Relaxed structures from a DFT study of CH3CH(CH3)NC(CH3)(O)NCH(CH3)CH3 adsorbed on Co(0001)

They can include metastable forms and reference structures, such as a clean host or a free molecule. Learned potentials proposed many of the starting structures, and made any amorphous part.

A slab (C8Co100H17N2O, net moment 164.5 μB), relaxed in rev-vdW-DF2 with the first 50 atoms held:
128
Lattice="12.3913 0 0 -6.1956 10.7311 0 0 0 22.5" pbc="T T F"
Co 0 1.431 6
Co 2.478 1.431 6
Co 4.956 1.431 6
Co 7.435 1.431 6
Co 9.913 1.431 6
Co -1.239 3.577 6
Co 1.239 3.577 6
Co 3.717 3.577 6
Co 6.196 3.577 6
Co 8.674 3.577 6
Co -2.478 5.723 6
Co 0 5.723 6
Co 2.478 5.723 6
Co 4.957 5.723 6
Co 7.435 5.723 6
Co -3.717 7.87 6
Co -1.239 7.87 6
Co 1.239 7.87 6
Co 3.717 7.87 6
Co 6.196 7.87 6
Co -4.957 10.016 6
Co -2.478 10.016 6
Co 0 10.016 6
Co 2.478 10.016 6
Co 4.957 10.016 6
Co 1.239 0.715 8.001
Co 3.717 0.715 8.001
Co 6.196 0.715 8.001
Co 8.674 0.715 8.001
Co 11.152 0.715 8.001
Co 0 2.862 8.001
Co 2.478 2.862 8.001
Co 4.957 2.862 8.001
Co 7.435 2.862 8.001
Co 9.913 2.862 8.001
Co -1.239 5.008 8.001
Co 1.239 5.008 8.001
Co 3.717 5.008 8.001
Co 6.196 5.008 8.001
Co 8.674 5.008 8.001
Co -2.478 7.154 8.001
Co 0 7.154 8.001
Co 2.478 7.154 8.001
Co 4.957 7.154 8.001
Co 7.435 7.154 8.001
Co -3.717 9.3 8.001
Co -1.239 9.3 8.001
Co 1.239 9.3 8.001
Co 3.717 9.3 8.001
Co 6.196 9.3 8.001
Co 4.958 1.435 10.042
Co 7.433 1.434 10.032
Co 9.926 1.423 10.043
Co 2.475 1.456 10.035
Co 6.184 3.58 10.04
Co 8.671 3.578 10.032
Co -2.481 5.716 10.033
Co -0.005 5.723 10.032
Co 2.476 5.723 10.03
Co 4.953 5.721 10.04
Co 7.428 5.722 10.043
Co -3.72 7.858 10.037
Co -1.244 7.873 10.037
Co 1.238 7.876 10.031
Co 3.724 7.878 10.036
Co 6.191 7.869 10.049
Co -4.961 10.006 10.006
Co -2.479 10.02 10.031
Co -0.001 10.019 10.042
Co 2.479 10.016 10.035
Co 4.962 10.035 10.047
Co 0.003 1.452 10.093
Co -1.217 3.565 10.071
Co 1.224 3.567 10.121
Co 3.688 3.565 10.063
Co 1.299 0.622 11.912
Co 9.874 2.886 11.947
Co -3.69 9.253 11.948
Co 3.749 0.717 11.965
Co 6.199 0.721 11.984
Co 8.654 0.708 11.954
Co 4.936 2.867 11.985
Co 7.408 2.866 11.972
Co -1.243 5.029 11.972
Co 3.716 5.006 11.961
Co 6.185 5.006 11.986
Co 8.664 5.017 11.975
Co 1.238 5.07 11.978
Co -2.472 7.144 11.981
Co 7.432 7.138 11.985
Co -0.006 7.18 11.96
Co 2.491 7.189 11.954
Co 4.948 7.155 11.985
Co -1.232 9.303 11.983
Co 1.24 9.304 11.983
Co 3.721 9.323 11.978
Co 6.19 9.28 11.985
Co 11.153 0.739 12.063
Co 2.429 2.828 12.142
Co -0.031 2.942 12.395
O 1.197 0.376 13.749
N -0.761 1.707 13.73
H 9.668 2.371 13.842
N 1.303 2.756 13.859
H 2.077 5.494 13.854
C 0.618 1.46 14.344
H 0.401 5.368 14.522
C 10.484 2.147 14.586
H 3.829 3.807 14.567
H -1.395 4.254 14.72
C 1.457 5.137 14.716
H 9.839 0.082 14.833
C 1.696 3.663 14.978
C 9.893 1.008 15.426
C -1.752 3.446 15.376
C 3.164 3.416 15.357
H 3.381 2.345 15.468
H 1.793 5.747 15.57
H 8.871 1.282 15.727
C 0.65 1.145 15.843
H 1.077 3.405 15.849
H 9.648 3.741 15.753
H 0.215 0.144 15.957
H 1.7 1.083 16.158
H -1.083 3.362 16.243
H 10.472 0.814 16.337
H 3.404 3.93 16.302
H 0.117 1.84 16.497

A slab (C8Co100H17N2O, net moment 166.1 μB), relaxed in rev-vdW-DF2 with the first 50 atoms held:
128
Lattice="12.3913 0 0 -6.1956 10.7311 0 0 0 22.5" pbc="T T F"
Co 0 1.431 6
Co 2.478 1.431 6
Co 4.956 1.431 6
Co 7.435 1.431 6
Co 9.913 1.431 6
Co -1.239 3.577 6
Co 1.239 3.577 6
Co 3.717 3.577 6
Co 6.196 3.577 6
Co 8.674 3.577 6
Co -2.478 5.723 6
Co 0 5.723 6
Co 2.478 5.723 6
Co 4.957 5.723 6
Co 7.435 5.723 6
Co -3.717 7.87 6
Co -1.239 7.87 6
Co 1.239 7.87 6
Co 3.717 7.87 6
Co 6.196 7.87 6
Co -4.957 10.016 6
Co -2.478 10.016 6
Co 0 10.016 6
Co 2.478 10.016 6
Co 4.957 10.016 6
Co 1.239 0.715 8.001
Co 3.717 0.715 8.001
Co 6.196 0.715 8.001
Co 8.674 0.715 8.001
Co 11.152 0.715 8.001
Co 0 2.862 8.001
Co 2.478 2.862 8.001
Co 4.957 2.862 8.001
Co 7.435 2.862 8.001
Co 9.913 2.862 8.001
Co -1.239 5.008 8.001
Co 1.239 5.008 8.001
Co 3.717 5.008 8.001
Co 6.196 5.008 8.001
Co 8.674 5.008 8.001
Co -2.478 7.154 8.001
Co 0 7.154 8.001
Co 2.478 7.154 8.001
Co 4.957 7.154 8.001
Co 7.435 7.154 8.001
Co -3.717 9.3 8.001
Co -1.239 9.3 8.001
Co 1.239 9.3 8.001
Co 3.717 9.3 8.001
Co 6.196 9.3 8.001
Co -0.007 1.426 10.031
Co 2.474 1.429 10.034
Co 4.959 1.436 10.033
Co 7.44 1.434 10.037
Co 9.912 1.427 10.034
Co -1.242 3.589 10.044
Co 1.238 3.578 10.027
Co 3.723 3.578 10.034
Co 6.198 3.579 10.04
Co 8.676 3.588 10.048
Co 2.478 5.728 10.033
Co 4.961 5.728 10.037
Co 7.444 5.722 10.048
Co -3.71 7.864 10.044
Co 3.71 7.874 10.038
Co 6.19 7.873 10.033
Co -4.966 10.015 10.031
Co -2.479 10.016 10.027
Co 0.002 10.015 10.032
Co 2.477 10.01 10.038
Co 4.952 10.014 10.044
Co -2.468 5.732 10.093
Co -0.018 5.739 10.107
Co -1.237 7.848 10.109
Co 1.213 7.856 10.076
Co 0.017 2.811 11.949
Co -3.753 9.344 11.949
Co 1.237 0.716 11.98
Co 3.714 0.734 11.96
Co 6.204 0.735 11.964
Co 8.669 0.713 11.983
Co 11.148 0.706 11.983
Co 9.908 2.813 11.962
Co 2.493 2.85 11.959
Co 4.962 2.865 11.985
Co 7.433 2.861 11.978
Co 1.279 4.998 11.956
Co 3.738 5.007 11.964
Co 6.194 5.008 11.978
Co 8.646 4.991 12.028
Co 2.503 7.166 11.975
Co 4.95 7.155 11.983
Co 7.389 7.177 11.961
Co -1.227 9.34 11.961
Co 1.26 9.319 11.975
Co 3.714 9.301 11.988
Co 6.184 9.305 11.982
Co -1.178 4.887 12.126
Co -2.554 7.269 12.131
Co 0.069 7.191 12.295
O -2.503 5.718 13.442
N -0.218 5.69 13.716
N -1.374 7.703 13.717
H 1.592 4.681 13.85
H -1.341 9.775 13.857
C -1.434 6.328 14.251
C 0.816 5.059 14.578
C -1.4 8.911 14.582
H -0.301 3.187 14.704
H -3.579 8.879 14.72
H 1.947 6.891 14.88
H 0.754 8.976 14.872
C 0.37 3.8 15.328
C -2.71 9.154 15.339
C 1.592 6.03 15.466
C -0.166 9.092 15.465
H 1.259 3.192 15.562
H -2.79 10.227 15.574
C -1.833 6.096 15.693
H -1.938 5.016 15.848
H 2.471 5.512 15.878
H -2.819 6.547 15.851
H -0.174 10.109 15.886
H -0.133 4.029 16.277
H 0.994 6.396 16.312
H -0.142 8.384 16.304
H -2.757 8.602 16.288
H -1.121 6.504 16.418

A slab (C8Co100H17N2O, net moment 164.5 μB), relaxed in rev-vdW-DF2 with the first 50 atoms held:
128
Lattice="12.3913 0 0 -6.1956 10.7311 0 0 0 22.5" pbc="T T F"
Co 0 1.431 6
Co 2.478 1.431 6
Co 4.956 1.431 6
Co 7.435 1.431 6
Co 9.913 1.431 6
Co -1.239 3.577 6
Co 1.239 3.577 6
Co 3.717 3.577 6
Co 6.196 3.577 6
Co 8.674 3.577 6
Co -2.478 5.723 6
Co 0 5.723 6
Co 2.478 5.723 6
Co 4.957 5.723 6
Co 7.435 5.723 6
Co -3.717 7.87 6
Co -1.239 7.87 6
Co 1.239 7.87 6
Co 3.717 7.87 6
Co 6.196 7.87 6
Co -4.957 10.016 6
Co -2.478 10.016 6
Co 0 10.016 6
Co 2.478 10.016 6
Co 4.957 10.016 6
Co 1.239 0.715 8.001
Co 3.717 0.715 8.001
Co 6.196 0.715 8.001
Co 8.674 0.715 8.001
Co 11.152 0.715 8.001
Co 0 2.862 8.001
Co 2.478 2.862 8.001
Co 4.957 2.862 8.001
Co 7.435 2.862 8.001
Co 9.913 2.862 8.001
Co -1.239 5.008 8.001
Co 1.239 5.008 8.001
Co 3.717 5.008 8.001
Co 6.196 5.008 8.001
Co 8.674 5.008 8.001
Co -2.478 7.154 8.001
Co 0 7.154 8.001
Co 2.478 7.154 8.001
Co 4.957 7.154 8.001
Co 7.435 7.154 8.001
Co -3.717 9.3 8.001
Co -1.239 9.3 8.001
Co 1.239 9.3 8.001
Co 3.717 9.3 8.001
Co 6.196 9.3 8.001
Co 0.005 1.441 10.039
Co 2.473 1.429 10.044
Co 4.952 1.422 10.035
Co 7.43 1.434 10.04
Co 9.912 1.438 10.038
Co -1.239 3.577 10.036
Co 1.244 3.598 10.047
Co 3.712 3.574 10.017
Co 6.195 3.579 10.034
Co 8.674 3.58 10.043
Co -2.479 5.727 10.03
Co 0.021 5.715 10.047
Co 4.949 5.732 10.042
Co 7.435 5.726 10.04
Co -3.729 7.873 10.039
Co -1.243 7.871 10.032
Co -4.96 10.015 10.041
Co -2.486 10.014 10.043
Co -0.005 10.011 10.033
Co 2.47 10.022 10.033
Co 4.956 10.023 10.026
Co 2.493 5.741 10.114
Co 1.256 7.862 10.066
Co 3.7 7.86 10.087
Co 6.168 7.859 10.05
Co -0.043 7.176 11.945
Co 1.229 0.716 11.987
Co 3.712 0.701 11.985
Co 6.199 0.711 11.982
Co 8.675 0.736 11.977
Co 11.16 0.745 11.971
Co 2.466 2.831 11.973
Co 4.982 2.813 11.952
Co 0.006 2.885 11.979
Co 7.445 2.861 11.985
Co 9.916 2.865 11.986
Co 3.783 4.899 11.984
Co -1.252 5.002 11.95
Co 6.233 5.005 11.97
Co 8.68 5.014 11.982
Co -2.509 7.158 11.97
Co 7.41 7.161 11.978
Co -3.73 9.297 11.987
Co -1.252 9.309 11.974
Co 1.225 9.339 11.977
Co 6.194 9.31 11.956
Co 3.714 9.361 11.95
Co 1.278 5.037 12.078
Co 4.913 7.107 12.07
Co 2.419 7.274 12.34
N 1.746 6.085 13.739
N 3.788 7.217 13.744
O 3.756 4.856 13.848
H -0.293 6.412 13.791
H 4.671 9.074 13.8
C 3.146 5.963 14.362
C 0.52 6.322 14.568
C 4.292 8.354 14.58
H 0.309 4.161 14.821
H 6.175 7.274 14.839
H 0.631 8.486 14.778
H 2.457 9.509 14.797
C 0.11 5.086 15.382
C 0.395 7.603 15.387
C 5.54 7.981 15.394
C 3.311 9.184 15.405
H -0.971 5.138 15.585
H 6.128 8.893 15.581
H -0.656 7.695 15.706
H 3.84 10.09 15.74
C 3.213 5.826 15.879
H 2.713 4.889 16.148
H 4.268 5.718 16.154
H 0.629 5.038 16.349
H 1.013 7.604 16.293
H 2.949 8.665 16.301
H 2.77 6.653 16.439
H 5.282 7.545 16.367

A slab (C8Co100H17N2O, net moment 165.8 μB), relaxed in rev-vdW-DF2 with the first 50 atoms held:
128
Lattice="12.3913 0 0 -6.1956 10.7311 0 0 0 22.5" pbc="T T F"
Co 0 1.431 6
Co 2.478 1.431 6
Co 4.956 1.431 6
Co 7.435 1.431 6
Co 9.913 1.431 6
Co -1.239 3.577 6
Co 1.239 3.577 6
Co 3.717 3.577 6
Co 6.196 3.577 6
Co 8.674 3.577 6
Co -2.478 5.723 6
Co 0 5.723 6
Co 2.478 5.723 6
Co 4.957 5.723 6
Co 7.435 5.723 6
Co -3.717 7.87 6
Co -1.239 7.87 6
Co 1.239 7.87 6
Co 3.717 7.87 6
Co 6.196 7.87 6
Co -4.957 10.016 6
Co -2.478 10.016 6
Co 0 10.016 6
Co 2.478 10.016 6
Co 4.957 10.016 6
Co 1.239 0.715 8.001
Co 3.717 0.715 8.001
Co 6.196 0.715 8.001
Co 8.674 0.715 8.001
Co 11.152 0.715 8.001
Co 0 2.862 8.001
Co 2.478 2.862 8.001
Co 4.957 2.862 8.001
Co 7.435 2.862 8.001
Co 9.913 2.862 8.001
Co -1.239 5.008 8.001
Co 1.239 5.008 8.001
Co 3.717 5.008 8.001
Co 6.196 5.008 8.001
Co 8.674 5.008 8.001
Co -2.478 7.154 8.001
Co 0 7.154 8.001
Co 2.478 7.154 8.001
Co 4.957 7.154 8.001
Co 7.435 7.154 8.001
Co -3.717 9.3 8.001
Co -1.239 9.3 8.001
Co 1.239 9.3 8.001
Co 3.717 9.3 8.001
Co 6.196 9.3 8.001
Co 0.003 1.435 10.03
Co 2.475 1.434 10.03
Co 4.955 1.432 10.042
Co 7.435 1.431 10.04
Co 9.915 1.425 10.022
Co -1.242 3.591 10.038
Co 3.718 3.577 10.038
Co 6.194 3.578 10.042
Co 8.669 3.577 10.027
Co 4.952 5.725 10.03
Co 7.429 5.728 10.03
Co -3.71 7.866 10.044
Co 1.225 7.865 10.038
Co 3.716 7.865 10.03
Co 6.199 7.872 10.041
Co -4.957 10.012 10.041
Co -2.485 10.018 10.03
Co -0.003 10.02 10.027
Co 2.484 10.018 10.022
Co 4.963 10.012 10.036
Co 1.239 3.605 10.066
Co -2.468 5.724 10.057
Co 2.454 5.71 10.066
Co -1.235 7.861 10.057
Co 0.002 5.722 10.182
Co 0.007 2.833 11.946
Co 9.866 2.825 11.947
Co 2.506 7.164 11.946
Co 1.247 9.36 11.946
Co 1.249 0.704 11.965
Co 3.712 0.725 11.981
Co 6.193 0.73 11.984
Co 8.674 0.716 11.977
Co 11.147 0.7 11.958
Co 2.502 2.857 11.972
Co 4.958 2.861 11.986
Co 7.422 2.857 11.984
Co 3.734 4.991 11.973
Co 6.185 5.008 11.981
Co 8.626 4.983 11.96
Co 7.434 7.149 11.976
Co -2.495 7.164 12.018
Co 4.972 7.152 11.965
Co -3.713 9.304 11.976
Co 3.729 9.313 11.958
Co 6.201 9.297 11.988
Co -1.242 9.355 11.96
Co -1.323 4.88 12.157
Co 0.067 7.29 12.155
Co 1.291 4.981 12.332
O -1.267 6.452 13.463
N -0.135 4.467 13.732
N 1.018 6.476 13.734
H -0.084 2.398 13.855
H 2.826 7.483 13.856
C -0.202 5.841 14.27
C -0.147 3.253 14.588
C 2.054 7.111 14.589
H 10.065 3.257 14.722
H 0.942 8.986 14.699
H 2.006 3.201 14.873
H 3.191 5.285 14.9
C -1.455 2.997 15.344
C 1.607 8.374 15.331
C 1.088 3.074 15.467
C 2.832 6.146 15.482
H 10.869 1.924 15.584
H 2.494 8.98 15.569
C -0.6 6.067 15.713
H 1.089 2.054 15.882
H -1.586 5.615 15.87
H 3.708 6.669 15.894
H -0.703 7.146 15.875
H -1.511 3.552 16.29
H 1.109 3.777 16.311
H 2.233 5.782 16.328
H 1.094 8.15 16.276
H 0.113 5.654 16.435
